Relaxed point defects in Al2SnO5 (Cmcm)

Each is one defect in a periodic cell, named by the atoms that it adds and removes. Nearby atoms may have rearranged, and its site needn't be the most stable one. Unless it was free, the lattice is the bulk crystal's, which may come from another functional.

Fe in place of one Al atom (Al19FeO50Sn10, atomic moments summing to 4.8 μB), loosely relaxed in r2SCAN:
80
Lattice="0 -9.5708 0 0 0 10.0575 -9.0923 -4.7854 0" pbc="T T T"
Al -7.268 -8.273 0.531
Al -3.667 -8.27 0.525
Fe -0.001 -8.292 0.537
Al -5.426 -3.484 0.526
Al -1.824 -3.487 0.53
O 0 -3.006 0.645
O -7.212 -12.495 0.669
O -5.453 -7.751 0.667
O -1.882 -7.709 0.669
O -3.639 -2.966 0.666
O -7.28 -9.987 1.1
O -3.638 -9.983 1.103
O -5.455 -5.198 1.102
O -1.813 -5.202 1.099
O 0 -0.51 1.084
Sn -7.254 -11.346 2.523
Sn -3.638 -11.35 2.522
O -7.266 -7.462 2.505
Sn -5.457 -6.565 2.522
Sn -1.837 -6.561 2.523
O -1.827 -2.677 2.505
Sn 0 -1.835 2.528
O -5.444 -12.233 2.551
O -3.649 -7.446 2.551
O 0.001 -7.405 2.625
O -7.254 -9.982 3.932
O -3.625 -9.982 3.93
O -5.467 -5.196 3.93
O -1.838 -5.196 3.932
O -0.001 -0.417 3.897
O -7.262 -12.536 4.387
O -1.831 -7.75 4.388
O -5.467 -7.748 4.384
O -3.625 -2.963 4.385
O 0 -2.983 4.36
Al -7.27 -8.273 4.508
Al -3.644 -8.26 4.497
Al -0.001 -8.253 4.47
Al -5.449 -3.474 4.497
Al -1.822 -3.488 4.508
Al 0 -1.282 5.537
Al -7.267 -10.88 5.56
Al -3.63 -10.869 5.565
Al -5.463 -6.083 5.564
Al -1.826 -6.094 5.56
O -5.446 -11.378 5.69
O -7.293 -6.599 5.686
O -3.646 -6.592 5.69
O 0 -6.589 5.687
O -1.8 -1.813 5.687
O -7.283 -9.16 6.134
O -3.645 -9.15 6.131
O 0 -9.143 6.105
O -5.448 -4.365 6.13
O -1.81 -4.374 6.134
O -7.264 -11.701 7.537
Sn -7.27 -7.79 7.539
Sn -3.65 -7.776 7.536
Sn -0.001 -7.771 7.519
O -5.468 -6.898 7.525
O -1.83 -6.916 7.537
Sn -5.443 -2.991 7.536
Sn -1.82 -3.004 7.539
O -3.623 -2.114 7.525
O -9.091 -6.93 7.581
O 0 -9.213 8.876
O -7.239 -9.153 8.954
O -3.634 -9.147 8.953
O -5.458 -4.361 8.954
O -1.854 -4.368 8.953
O 0 -6.558 9.324
O -5.437 -11.375 9.376
O -7.266 -6.61 9.405
O -3.656 -6.59 9.377
O -1.827 -1.825 9.405
Al -7.26 -10.868 9.514
Al -3.632 -10.864 9.523
Al -5.461 -6.079 9.523
Al -1.832 -6.083 9.513
Al 0 -1.352 9.491

Fe in place of one Al atom (Al19FeO50Sn10, charge +2, atomic moments summing to 2.9 μB), loosely relaxed in r2SCAN:
80
Lattice="0 -9.5708 0 0 0 10.0575 -9.0923 -4.7854 0" pbc="T T T"
Al -7.281 -8.27 0.541
Al -3.704 -8.297 0.537
Fe -0.001 -8.226 0.529
Al -5.387 -3.511 0.537
Al -1.81 -3.484 0.542
O -7.297 -12.593 0.599
O -1.797 -7.808 0.598
O -5.493 -7.768 0.652
O -3.599 -2.983 0.652
O 0 -2.912 0.692
O -7.284 -10.009 1.082
O -3.623 -10.003 1.101
O -5.468 -5.217 1.1
O -1.807 -5.224 1.081
O -0.001 -0.362 1.082
O 0 -7.425 2.338
O -5.479 -12.243 2.419
O -3.614 -7.458 2.418
Sn -3.649 -11.362 2.515
Sn -7.261 -11.328 2.527
O -7.274 -7.444 2.528
Sn -5.445 -6.578 2.514
Sn -1.83 -6.544 2.526
O -1.818 -2.658 2.528
Sn 0 -1.805 2.553
O -7.291 -9.967 3.928
O -3.657 -9.99 3.926
O -5.435 -5.204 3.925
O -1.802 -5.182 3.929
O 0 -0.408 3.93
O -7.308 -12.53 4.327
O -1.787 -7.744 4.327
O -5.424 -7.751 4.354
O -3.669 -2.966 4.355
O -0.001 -2.956 4.389
Al -3.623 -8.288 4.511
Al -7.258 -8.248 4.504
Al -5.47 -3.501 4.51
Al -1.834 -3.463 4.504
Al -0.001 -8.297 4.555
Al -3.653 -10.875 5.558
Al -7.268 -10.84 5.553
Al -5.441 -6.088 5.557
Al -1.825 -6.055 5.554
Al 0 -1.33 5.577
O -5.483 -11.401 5.697
O -7.259 -6.606 5.684
O -3.611 -6.616 5.697
O 0 -6.604 5.7
O -1.834 -1.82 5.685
O -3.602 -9.161 6.135
O -7.258 -9.144 6.135
O -5.492 -4.375 6.133
O -1.835 -4.359 6.136
O -0.002 -9.178 6.17
Sn -7.265 -7.77 7.541
Sn -0.001 -7.747 7.501
Sn -1.825 -2.984 7.541
O 0.001 -2.096 7.547
O -7.283 -11.681 7.614
Sn -3.636 -7.8 7.551
O -5.442 -6.905 7.569
O -1.81 -6.895 7.614
Sn -5.456 -3.013 7.55
O -3.649 -2.12 7.569
O -3.67 -9.165 8.959
O -7.34 -9.139 8.956
O -0.001 -9.124 8.974
O -5.42 -4.379 8.959
O -1.754 -4.353 8.956
O -5.459 -11.411 9.441
O -7.289 -6.578 9.392
O -3.633 -6.626 9.439
O -1.804 -1.792 9.392
Al -3.628 -10.883 9.522
Al -7.231 -10.849 9.493
O 0.001 -6.639 9.467
Al -5.464 -6.098 9.521
Al -1.861 -6.064 9.492
Al 0 -1.346 9.494
